Relaxed structures from a DFT study of P on Ir's site at the 1/2⟨110⟩ edge dislocation in Ir (Fm-3m)

They can include metastable forms and reference structures, such as a clean host or a free molecule. Learned potentials proposed many of the starting structures, and made any amorphous part.

The defect in the dipole's cell (Ir743P), relaxed in PBEsol with the first 494 atoms held:
744
Lattice="42.242 0 0 0.0701 26.5451 2.3458 0 0 9.383" pbc="T T T"
Ir 19.674 1.133 0.743
Ir 2.668 1.22 0.73
Ir 16.853 1.278 0.72
Ir 5.489 1.352 0.706
Ir 8.315 1.439 0.677
Ir 11.181 1.449 0.669
Ir 14.026 1.4 0.69
Ir 28.224 7.383 0.734
Ir 25.526 7.457 0.736
Ir 22.84 7.565 0.741
Ir 41.702 7.654 0.747
Ir 30.897 0.72 0.81
Ir 28.086 0.762 0.802
Ir 36.507 0.834 0.788
Ir 25.286 0.861 0.784
Ir 22.484 0.992 0.763
Ir 39.303 0.955 0.769
Ir 42.103 1.085 0.75
Ir 20.177 7.7 0.76
Ir 2.107 7.796 0.775
Ir 17.555 7.863 0.803
Ir 4.707 7.96 0.83
Ir 7.276 8.044 0.896
Ir 9.841 8.022 0.949
Ir 12.414 8.031 0.931
Ir 14.977 8.009 0.867
Ir 6.8 3.602 1.431
Ir 9.733 3.622 1.377
Ir 12.665 3.618 1.392
Ir 26.747 3.003 1.547
Ir 23.969 3.109 1.533
Ir 37.836 3.08 1.538
Ir 21.181 3.238 1.515
Ir 40.616 3.198 1.523
Ir 1.162 3.329 1.503
Ir 18.383 3.382 1.49
Ir 3.962 3.468 1.474
Ir 15.565 3.534 1.456
Ir 24.257 9.728 1.515
Ir 21.604 9.854 1.529
Ir 21.813 16.566 1.547
Ir 29.52 2.937 1.554
Ir 32.292 2.931 1.555
Ir 35.063 2.984 1.55
Ir 18.97 10.005 1.554
Ir 3.313 10.1 1.57
Ir 5.931 10.223 1.606
Ir 13.737 10.248 1.623
Ir 16.351 10.158 1.589
Ir 8.541 10.271 1.633
Ir 11.137 10.272 1.638
Ir 19.172 16.71 1.567
Ir 16.514 16.827 1.579
Ir 5.818 16.881 1.584
Ir 8.494 16.936 1.588
Ir 11.169 16.945 1.59
Ir 13.844 16.908 1.586
Ir 8.284 5.759 2.011
Ir 11.192 5.761 1.983
Ir 14.15 5.728 2.069
Ir 17.116 5.632 2.23
Ir 5.264 5.703 2.182
Ir 30.916 5.138 2.314
Ir 25.435 5.249 2.306
Ir 28.178 5.171 2.312
Ir 33.652 5.159 2.313
Ir 36.393 5.227 2.308
Ir 39.138 5.327 2.3
Ir 22.684 5.359 2.296
Ir 41.892 5.447 2.288
Ir 19.923 5.49 2.277
Ir 2.424 5.579 2.26
Ir 22.99 12.017 2.301
Ir 20.355 12.164 2.323
Ir 23.235 18.714 2.306
Ir 20.597 18.867 2.339
Ir 21.048 25.434 2.341
Ir 1.424 25.523 2.329
Ir 4.221 25.648 2.309
Ir 18.241 25.573 2.321
Ir 7.017 25.749 2.291
Ir 15.44 25.696 2.301
Ir 9.823 25.798 2.282
Ir 12.638 25.779 2.285
Ir 17.726 12.317 2.352
Ir 4.569 12.395 2.368
Ir 15.094 12.433 2.383
Ir 7.204 12.476 2.398
Ir 9.835 12.503 2.415
Ir 12.462 12.49 2.409
Ir 17.926 18.993 2.353
Ir 4.428 19.056 2.357
Ir 7.128 19.131 2.358
Ir 15.235 19.091 2.356
Ir 9.832 19.166 2.358
Ir 12.534 19.152 2.358
Ir 26.69 25.154 2.39
Ir 23.864 25.29 2.364
Ir 6.901 1.404 3.036
Ir 12.611 1.437 3.022
Ir 9.741 1.451 3.015
Ir 26.686 0.806 3.139
Ir 23.885 0.924 3.119
Ir 37.904 0.892 3.124
Ir 40.702 1.019 3.105
Ir 21.08 1.062 3.099
Ir 1.263 1.153 3.086
Ir 18.266 1.205 3.077
Ir 4.078 1.289 3.065
Ir 15.44 1.345 3.052
Ir 26.874 7.415 3.08
Ir 24.181 7.507 3.083
Ir 21.505 7.63 3.094
Ir 0.788 7.722 3.104
Ir 18.86 7.777 3.123
Ir 3.413 7.877 3.145
Ir 21.742 14.33 3.109
Ir 19.109 14.479 3.132
Ir 16.465 14.604 3.149
Ir 19.435 21.139 3.143
Ir 2.979 21.211 3.135
Ir 5.723 21.307 3.128
Ir 13.938 21.339 3.125
Ir 16.682 21.254 3.132
Ir 8.463 21.368 3.123
Ir 11.2 21.38 3.123
Ir 29.49 0.733 3.153
Ir 32.305 0.725 3.155
Ir 16.264 7.949 3.179
Ir 5.994 8.019 3.209
Ir 13.695 8.034 3.247
Ir 5.849 14.661 3.157
Ir 8.505 14.715 3.168
Ir 11.159 14.723 3.171
Ir 13.813 14.687 3.163
Ir 22.2 21.005 3.166
Ir 8.557 8.041 3.273
Ir 11.129 8.018 3.297
Ir 8.262 3.624 3.741
Ir 11.193 3.619 3.722
Ir 19.783 3.308 3.849
Ir 2.56 3.398 3.836
Ir 5.374 3.54 3.803
Ir 16.979 3.456 3.82
Ir 14.134 3.597 3.773
Ir 30.906 2.926 3.9
Ir 28.134 2.964 3.897
Ir 33.677 2.951 3.899
Ir 36.449 3.028 3.89
Ir 25.36 3.052 3.886
Ir 39.225 3.137 3.877
Ir 22.576 3.172 3.871
Ir 42.009 3.262 3.859
Ir 25.59 9.676 3.856
Ir 22.928 9.787 3.867
Ir 20.285 9.927 3.886
Ir 2.001 10.024 3.9
Ir 17.659 10.085 3.916
Ir 4.623 10.17 3.934
Ir 23.126 16.487 3.878
Ir 20.495 16.641 3.904
Ir 4.482 16.838 3.927
Ir 17.845 16.773 3.92
Ir 7.156 16.914 3.933
Ir 9.832 16.946 3.935
Ir 12.507 16.933 3.934
Ir 15.18 16.873 3.929
Ir 1.507 23.342 3.911
Ir 20.944 23.258 3.926
Ir 18.154 23.39 3.906
Ir 4.286 23.459 3.897
Ir 7.058 23.548 3.886
Ir 15.374 23.501 3.892
Ir 9.83 23.593 3.882
Ir 12.601 23.575 3.884
Ir 15.043 10.213 3.953
Ir 7.238 10.257 3.968
Ir 9.84 10.274 3.984
Ir 12.435 10.265 3.979
Ir 23.743 23.113 3.952
Ir 9.744 5.763 4.33
Ir 6.777 5.737 4.43
Ir 12.648 5.752 4.35
Ir 15.676 5.691 4.517
Ir 24.061 5.301 4.647
Ir 37.765 5.274 4.65
Ir 21.305 5.423 4.634
Ir 40.514 5.385 4.641
Ir 1.031 5.513 4.623
Ir 3.833 5.646 4.58
Ir 18.526 5.561 4.604
Ir 24.311 11.953 4.638
Ir 5.619 25.703 4.646
Ir 14.04 25.745 4.637
Ir 8.418 25.781 4.63
Ir 11.232 25.798 4.628
Ir 29.547 5.148 4.66
Ir 32.284 5.142 4.66
Ir 26.807 5.205 4.655
Ir 35.022 5.188 4.657
Ir 21.671 12.089 4.657
Ir 19.04 12.241 4.683
Ir 3.253 12.332 4.699
Ir 5.886 12.443 4.729
Ir 16.41 12.382 4.713
Ir 13.778 12.468 4.744
Ir 21.922 18.794 4.672
Ir 19.265 18.933 4.693
Ir 16.582 19.046 4.701
Ir 5.777 19.098 4.703
Ir 13.885 19.127 4.703
Ir 8.48 19.154 4.704
Ir 11.183 19.165 4.704
Ir 25.277 25.217 4.721
Ir 22.454 25.363 4.698
Ir 19.644 25.504 4.677
Ir 42.266 25.457 4.684
Ir 2.823 25.587 4.665
Ir 16.84 25.638 4.656
Ir 8.52 12.495 4.755
Ir 11.148 12.501 4.761
Ir 28.104 25.104 4.752
Ir 19.675 1.132 5.434
Ir 42.103 1.085 5.442
Ir 2.668 1.22 5.422
Ir 16.853 1.279 5.411
Ir 5.489 1.353 5.398
Ir 8.315 1.439 5.369
Ir 11.181 1.449 5.36
Ir 14.027 1.4 5.381
Ir 28.224 7.383 5.425
Ir 25.526 7.457 5.427
Ir 22.84 7.565 5.433
Ir 41.702 7.653 5.439
Ir 23.057 14.252 5.441
Ir 30.897 0.719 5.501
Ir 28.086 0.762 5.494
Ir 36.507 0.834 5.479
Ir 25.286 0.861 5.475
Ir 22.484 0.992 5.455
Ir 39.303 0.955 5.46
Ir 20.177 7.7 5.451
Ir 2.107 7.796 5.467
Ir 17.555 7.863 5.494
Ir 4.706 7.96 5.521
Ir 20.427 14.406 5.467
Ir 17.789 14.546 5.487
Ir 4.521 14.617 5.497
Ir 7.177 14.694 5.509
Ir 9.832 14.725 5.517
Ir 12.485 14.711 5.514
Ir 15.139 14.652 5.502
Ir 23.603 20.935 5.532
Ir 20.814 21.075 5.497
Ir 18.057 21.2 5.483
Ir 4.352 21.263 5.477
Ir 7.094 21.343 5.471
Ir 15.309 21.3 5.474
Ir 9.832 21.38 5.468
Ir 12.568 21.366 5.469
Ir 7.276 8.044 5.588
Ir 9.841 8.022 5.641
Ir 12.414 8.031 5.622
Ir 14.977 8.009 5.559
Ir 15.564 3.534 6.148
Ir 6.8 3.602 6.122
Ir 9.733 3.622 6.068
Ir 12.665 3.618 6.084
Ir 29.52 2.937 6.245
Ir 32.292 2.931 6.246
Ir 26.747 3.003 6.238
Ir 35.063 2.984 6.241
Ir 23.969 3.109 6.225
Ir 37.836 3.08 6.229
Ir 21.181 3.238 6.207
Ir 40.616 3.198 6.214
Ir 1.162 3.329 6.194
Ir 18.384 3.381 6.181
Ir 3.962 3.468 6.166
Ir 24.257 9.728 6.206
Ir 21.604 9.854 6.221
Ir 18.97 10.005 6.245
Ir 21.813 16.566 6.238
Ir 2.897 23.403 6.249
Ir 16.763 23.449 6.244
Ir 5.673 23.508 6.236
Ir 13.988 23.544 6.232
Ir 8.444 23.577 6.229
Ir 11.215 23.592 6.228
Ir 3.313 10.1 6.262
Ir 5.931 10.223 6.298
Ir 13.737 10.248 6.314
Ir 16.351 10.158 6.28
Ir 8.541 10.271 6.324
Ir 11.137 10.272 6.33
Ir 19.172 16.71 6.259
Ir 16.514 16.827 6.271
Ir 5.818 16.881 6.276
Ir 8.494 16.936 6.28
Ir 11.169 16.945 6.281
Ir 13.844 16.908 6.277
Ir 25.15 23.037 6.315
Ir 22.343 23.187 6.283
Ir 19.548 23.326 6.261
Ir 8.284 5.759 6.702
Ir 11.192 5.761 6.675
Ir 14.15 5.728 6.76
Ir 17.116 5.632 6.922
Ir 5.264 5.703 6.873
Ir 30.916 5.138 7.006
Ir 25.435 5.249 6.998
Ir 28.178 5.17 7.004
Ir 33.652 5.159 7.005
Ir 36.393 5.227 7
Ir 39.138 5.327 6.992
Ir 22.684 5.359 6.987
Ir 41.892 5.447 6.98
Ir 19.923 5.49 6.968
Ir 2.424 5.579 6.952
Ir 22.99 12.017 6.993
Ir 20.355 12.164 7.015
Ir 17.726 12.317 7.043
Ir 23.235 18.714 6.997
Ir 20.597 18.867 7.031
Ir 17.926 18.993 7.044
Ir 4.428 19.056 7.048
Ir 7.128 19.131 7.049
Ir 15.235 19.091 7.048
Ir 9.832 19.166 7.05
Ir 12.534 19.152 7.049
Ir 21.048 25.434 7.033
Ir 1.424 25.523 7.02
Ir 4.221 25.648 7.001
Ir 18.241 25.573 7.013
Ir 7.017 25.749 6.983
Ir 15.441 25.696 6.992
Ir 9.823 25.798 6.973
Ir 12.638 25.779 6.977
Ir 4.569 12.395 7.059
Ir 15.094 12.433 7.075
Ir 7.204 12.476 7.089
Ir 9.835 12.503 7.106
Ir 12.462 12.49 7.101
Ir 26.691 25.154 7.082
Ir 23.864 25.29 7.055
Ir 15.44 1.345 7.743
Ir 6.901 1.405 7.728
Ir 12.611 1.437 7.714
Ir 9.741 1.451 7.706
Ir 29.49 0.733 7.845
Ir 32.305 0.726 7.846
Ir 26.686 0.806 7.831
Ir 23.885 0.924 7.811
Ir 37.904 0.892 7.816
Ir 40.702 1.019 7.797
Ir 21.08 1.062 7.791
Ir 1.264 1.153 7.778
Ir 18.266 1.205 7.769
Ir 4.078 1.289 7.756
Ir 26.874 7.415 7.772
Ir 24.181 7.507 7.775
Ir 21.505 7.63 7.786
Ir 0.788 7.722 7.796
Ir 18.86 7.777 7.815
Ir 3.413 7.877 7.837
Ir 21.742 14.33 7.801
Ir 19.109 14.479 7.824
Ir 16.465 14.604 7.841
Ir 5.849 14.661 7.849
Ir 19.435 21.139 7.835
Ir 2.979 21.211 7.827
Ir 5.723 21.307 7.819
Ir 13.938 21.339 7.817
Ir 16.682 21.254 7.824
Ir 8.463 21.368 7.815
Ir 11.2 21.38 7.814
Ir 16.264 7.949 7.87
Ir 5.994 8.019 7.9
Ir 13.695 8.034 7.938
Ir 8.505 14.715 7.86
Ir 11.159 14.723 7.863
Ir 13.813 14.687 7.855
Ir 22.2 21.005 7.857
Ir 8.558 8.041 7.964
Ir 11.129 8.018 7.988
Ir 8.262 3.625 8.433
Ir 11.194 3.619 8.413
Ir 19.783 3.308 8.541
Ir 2.56 3.398 8.527
Ir 5.374 3.54 8.494
Ir 16.979 3.456 8.511
Ir 14.134 3.597 8.465
Ir 25.59 9.676 8.547
Ir 30.906 2.926 8.592
Ir 28.134 2.964 8.589
Ir 33.677 2.951 8.591
Ir 36.449 3.028 8.582
Ir 25.359 3.052 8.578
Ir 39.225 3.137 8.568
Ir 22.576 3.172 8.562
Ir 42.009 3.262 8.551
Ir 22.928 9.787 8.558
Ir 20.285 9.927 8.577
Ir 2.001 10.024 8.591
Ir 17.659 10.085 8.608
Ir 4.623 10.17 8.625
Ir 15.043 10.213 8.644
Ir 23.126 16.487 8.569
Ir 20.495 16.641 8.596
Ir 4.482 16.838 8.619
Ir 17.845 16.773 8.612
Ir 7.156 16.914 8.624
Ir 9.832 16.946 8.627
Ir 12.507 16.933 8.625
Ir 15.18 16.873 8.62
Ir 23.743 23.113 8.644
Ir 1.507 23.342 8.603
Ir 20.944 23.258 8.617
Ir 18.154 23.39 8.598
Ir 4.286 23.459 8.588
Ir 7.058 23.548 8.577
Ir 15.374 23.501 8.583
Ir 9.83 23.593 8.574
Ir 12.601 23.575 8.575
Ir 7.238 10.257 8.659
Ir 9.84 10.274 8.675
Ir 12.435 10.265 8.671
Ir 9.744 5.764 9.022
Ir 12.648 5.752 9.041
Ir 6.776 5.737 9.122
Ir 15.676 5.691 9.209
Ir 26.807 5.205 9.347
Ir 35.022 5.188 9.348
Ir 24.061 5.301 9.339
Ir 37.765 5.274 9.342
Ir 21.305 5.423 9.326
Ir 40.515 5.385 9.332
Ir 1.031 5.513 9.315
Ir 3.833 5.646 9.271
Ir 18.526 5.561 9.295
Ir 24.311 11.953 9.33
Ir 21.671 12.089 9.349
Ir 16.84 25.638 9.348
Ir 5.619 25.703 9.337
Ir 14.04 25.745 9.329
Ir 8.418 25.781 9.322
Ir 11.232 25.798 9.319
Ir 29.547 5.148 9.351
Ir 32.284 5.142 9.352
Ir 19.04 12.241 9.374
Ir 3.253 12.332 9.39
Ir 5.886 12.443 9.421
Ir 16.41 12.382 9.404
Ir 8.52 12.495 9.446
Ir 13.777 12.468 9.436
Ir 21.922 18.794 9.363
Ir 19.265 18.933 9.385
Ir 16.582 19.046 9.392
Ir 5.777 19.098 9.395
Ir 13.885 19.127 9.395
Ir 8.48 19.154 9.395
Ir 11.183 19.165 9.395
Ir 28.104 25.105 9.444
Ir 25.277 25.217 9.413
Ir 22.454 25.363 9.389
Ir 19.644 25.504 9.369
Ir 42.266 25.457 9.375
Ir 2.823 25.587 9.356
Ir 11.148 12.501 9.452
Ir 23.057 14.252 10.132
Ir 20.427 14.406 10.159
Ir 17.789 14.546 10.179
Ir 4.521 14.617 10.188
Ir 7.177 14.694 10.201
Ir 9.832 14.725 10.209
Ir 12.485 14.711 10.206
Ir 15.139 14.652 10.194
Ir 23.603 20.935 10.224
Ir 20.814 21.075 10.189
Ir 18.057 21.2 10.175
Ir 4.352 21.263 10.168
Ir 7.094 21.343 10.162
Ir 15.309 21.3 10.166
Ir 9.832 21.38 10.16
Ir 12.568 21.366 10.161
Ir 2.897 23.403 10.941
Ir 16.763 23.449 10.936
Ir 5.673 23.508 10.928
Ir 13.988 23.544 10.924
Ir 8.444 23.577 10.92
Ir 11.215 23.592 10.92
Ir 25.15 23.037 11.006
Ir 22.343 23.187 10.975
Ir 19.548 23.326 10.952
Ir 30.926 7.352 0.732
Ir 33.629 7.37 0.733
Ir 36.332 7.433 0.734
Ir 39.027 7.531 0.736
Ir 33.708 0.75 0.804
Ir 26.925 9.634 1.507
Ir 29.598 9.582 1.503
Ir 32.273 9.571 1.503
Ir 34.95 9.613 1.505
Ir 37.622 9.691 1.512
Ir 40.284 9.812 1.523
Ir 0.686 9.95 1.541
Ir 32.347 16.227 1.453
Ir 27.074 16.292 1.475
Ir 29.692 16.251 1.45
Ir 37.399 16.345 1.514
Ir 24.445 16.408 1.513
Ir 40.066 16.516 1.541
Ir 0.47 16.66 1.563
Ir 3.142 16.786 1.577
Ir 30.965 18.498 2.135
Ir 25.829 18.545 2.246
Ir 28.398 18.48 2.18
Ir 33.516 18.495 2.185
Ir 36.096 18.514 2.238
Ir 28.292 11.825 2.272
Ir 30.946 11.794 2.266
Ir 33.6 11.803 2.272
Ir 25.637 11.899 2.285
Ir 36.252 11.864 2.284
Ir 38.902 11.977 2.297
Ir 41.543 12.115 2.316
Ir 1.936 12.261 2.339
Ir 38.68 18.666 2.297
Ir 41.312 18.821 2.337
Ir 40.863 25.389 2.347
Ir 1.737 18.948 2.351
Ir 29.519 25.079 2.419
Ir 32.391 25.075 2.42
Ir 35.227 25.133 2.396
Ir 38.052 25.254 2.368
Ir 29.645 14.028 3.021
Ir 32.281 14.02 3.02
Ir 27.009 14.074 3.047
Ir 35.108 0.786 3.143
Ir 29.575 7.362 3.079
Ir 32.277 7.356 3.079
Ir 34.981 7.396 3.079
Ir 37.681 7.478 3.081
Ir 40.367 7.589 3.086
Ir 34.898 14.032 3.055
Ir 37.517 14.141 3.071
Ir 24.374 14.18 3.079
Ir 40.156 14.284 3.101
Ir 0.551 14.428 3.125
Ir 3.195 14.561 3.143
Ir 0.225 21.093 3.146
Ir 36.872 20.847 3.244
Ir 25.016 20.864 3.22
Ir 39.696 20.961 3.17
Ir 28.016 20.779 3.39
Ir 33.883 20.779 3.408
Ir 30.946 20.759 3.451
Ir 30.936 9.573 3.847
Ir 33.611 9.584 3.849
Ir 30.972 16.248 3.791
Ir 33.583 16.237 3.802
Ir 25.75 16.342 3.841
Ir 28.365 16.264 3.809
Ir 36.16 16.297 3.848
Ir 28.261 9.602 3.85
Ir 36.287 9.645 3.854
Ir 38.954 9.751 3.861
Ir 41.607 9.879 3.877
Ir 38.774 16.444 3.875
Ir 41.411 16.592 3.903
Ir 1.816 16.728 3.917
Ir 40.96 23.211 3.93
Ir 35.337 22.946 4.001
Ir 26.57 22.961 3.988
Ir 38.159 23.073 3.958
Ir 29.479 22.901 4.052
Ir 32.407 22.9 4.053
Ir 29.679 18.49 4.494
Ir 32.25 18.495 4.489
Ir 34.815 18.468 4.543
Ir 29.617 11.804 4.613
Ir 32.272 11.796 4.613
Ir 34.926 11.823 4.629
Ir 26.963 11.856 4.623
Ir 37.578 11.918 4.637
Ir 27.114 18.499 4.557
Ir 24.537 18.625 4.624
Ir 37.387 18.592 4.607
Ir 40.225 12.043 4.651
Ir 0.62 12.187 4.672
Ir 39.991 18.746 4.664
Ir 0.402 18.888 4.691
Ir 3.081 19.006 4.701
Ir 36.642 25.188 4.727
Ir 39.458 25.32 4.702
Ir 30.955 25.071 4.769
Ir 33.814 25.091 4.755
Ir 30.926 7.353 5.424
Ir 33.63 7.37 5.426
Ir 36.332 7.433 5.426
Ir 39.026 7.531 5.428
Ir 28.324 14.043 5.378
Ir 30.955 14.018 5.365
Ir 33.582 14.027 5.383
Ir 25.689 14.118 5.409
Ir 36.212 14.089 5.411
Ir 38.844 14.206 5.434
Ir 33.708 0.749 5.496
Ir 41.477 14.355 5.459
Ir 1.873 14.497 5.481
Ir 38.298 20.895 5.54
Ir 41.088 21.028 5.501
Ir 1.603 21.155 5.486
Ir 26.485 20.815 5.641
Ir 35.375 20.791 5.678
Ir 29.495 20.761 5.786
Ir 32.393 20.763 5.78
Ir 29.662 16.252 6.142
Ir 32.256 16.253 6.129
Ir 26.925 9.634 6.198
Ir 29.598 9.581 6.194
Ir 32.272 9.573 6.193
Ir 34.949 9.62 6.192
Ir 37.623 9.695 6.203
Ir 40.283 9.811 6.215
Ir 0.685 9.95 6.233
Ir 27.055 16.293 6.167
Ir 34.859 16.268 6.171
Ir 24.438 16.409 6.205
Ir 37.475 16.371 6.197
Ir 40.097 16.517 6.234
Ir 0.491 16.663 6.254
Ir 3.148 16.787 6.269
Ir 36.754 22.999 6.322
Ir 39.565 23.144 6.289
Ir 0.113 23.279 6.266
Ir 28.009 22.912 6.367
Ir 30.942 22.904 6.402
Ir 33.878 22.904 6.379
Ir 30.965 18.502 6.828
Ir 33.536 18.497 6.85
Ir 25.828 18.547 6.938
Ir 28.396 18.483 6.872
Ir 36.101 18.512 6.914
Ir 28.29 11.824 6.963
Ir 30.944 11.796 6.956
Ir 33.596 11.806 6.967
Ir 25.636 11.898 6.976
Ir 36.254 11.867 6.98
Ir 38.904 11.979 6.987
Ir 41.545 12.113 7.007
Ir 1.937 12.261 7.03
Ir 38.681 18.666 6.988
Ir 41.313 18.82 7.028
Ir 1.739 18.95 7.044
Ir 40.862 25.389 7.038
Ir 29.52 25.08 7.108
Ir 32.391 25.074 7.111
Ir 35.228 25.131 7.086
Ir 38.05 25.252 7.06
Ir 29.64 14.026 7.717
Ir 32.266 14.02 7.716
Ir 34.897 14.046 7.747
Ir 27.006 14.073 7.738
Ir 35.109 0.785 7.834
Ir 29.576 7.364 7.771
Ir 32.276 7.355 7.77
Ir 34.981 7.397 7.769
Ir 37.682 7.478 7.772
Ir 40.366 7.591 7.778
Ir 37.529 14.142 7.77
Ir 24.373 14.18 7.771
Ir 40.16 14.28 7.796
Ir 0.553 14.428 7.817
Ir 3.196 14.561 7.835
Ir 0.224 21.093 7.838
Ir 36.877 20.824 7.929
Ir 25.014 20.865 7.911
Ir 39.698 20.96 7.864
Ir 28.013 20.782 8.083
Ir 30.946 20.76 8.142
Ir 33.805 20.799 8.099
Ir 28.262 9.603 8.542
Ir 30.939 9.58 8.54
Ir 33.612 9.581 8.539
Ir 36.286 9.64 8.544
Ir 30.971 16.247 8.477
Ir 33.558 16.245 8.487
Ir 25.749 16.342 8.532
Ir 28.363 16.263 8.496
Ir 38.95 9.761 8.556
Ir 41.607 9.879 8.568
Ir 36.153 16.298 8.552
Ir 38.773 16.437 8.554
Ir 41.409 16.591 8.589
Ir 1.815 16.727 8.609
Ir 38.163 23.072 8.649
Ir 40.96 23.212 8.622
Ir 29.484 22.903 8.742
Ir 35.333 22.932 8.686
Ir 26.567 22.962 8.679
Ir 32.379 22.92 8.752
Ir 27.116 18.499 9.248
Ir 29.682 18.48 9.193
Ir 32.255 18.499 9.182
Ir 34.829 18.543 9.198
Ir 29.617 11.805 9.305
Ir 32.269 11.79 9.303
Ir 34.926 11.823 9.315
Ir 26.963 11.856 9.315
Ir 37.578 11.918 9.328
Ir 40.225 12.045 9.344
Ir 24.538 18.626 9.316
Ir 37.393 18.572 9.313
Ir 0.619 12.187 9.363
Ir 39.992 18.742 9.36
Ir 0.401 18.887 9.383
Ir 3.081 19.006 9.393
Ir 33.815 25.092 9.446
Ir 36.638 25.187 9.416
Ir 39.458 25.321 9.394
Ir 30.949 25.078 9.464
Ir 28.326 14.042 10.07
Ir 30.959 14.02 10.057
Ir 33.592 14.005 10.078
Ir 25.691 14.12 10.101
Ir 36.196 14.075 10.11
Ir 38.837 14.211 10.126
Ir 41.474 14.355 10.152
Ir 1.871 14.498 10.173
Ir 38.284 20.892 10.236
Ir 41.085 21.027 10.193
Ir 1.602 21.154 10.178
Ir 26.484 20.814 10.331
Ir 35.373 20.812 10.362
Ir 29.496 20.76 10.473
Ir 32.388 20.764 10.485
P 34.803 16.654 10.652
Ir 36.752 23.005 11.011
Ir 39.563 23.143 10.98
Ir 0.114 23.278 10.957
Ir 28.01 22.91 11.056
Ir 30.942 22.904 11.102
Ir 33.876 22.906 11.068
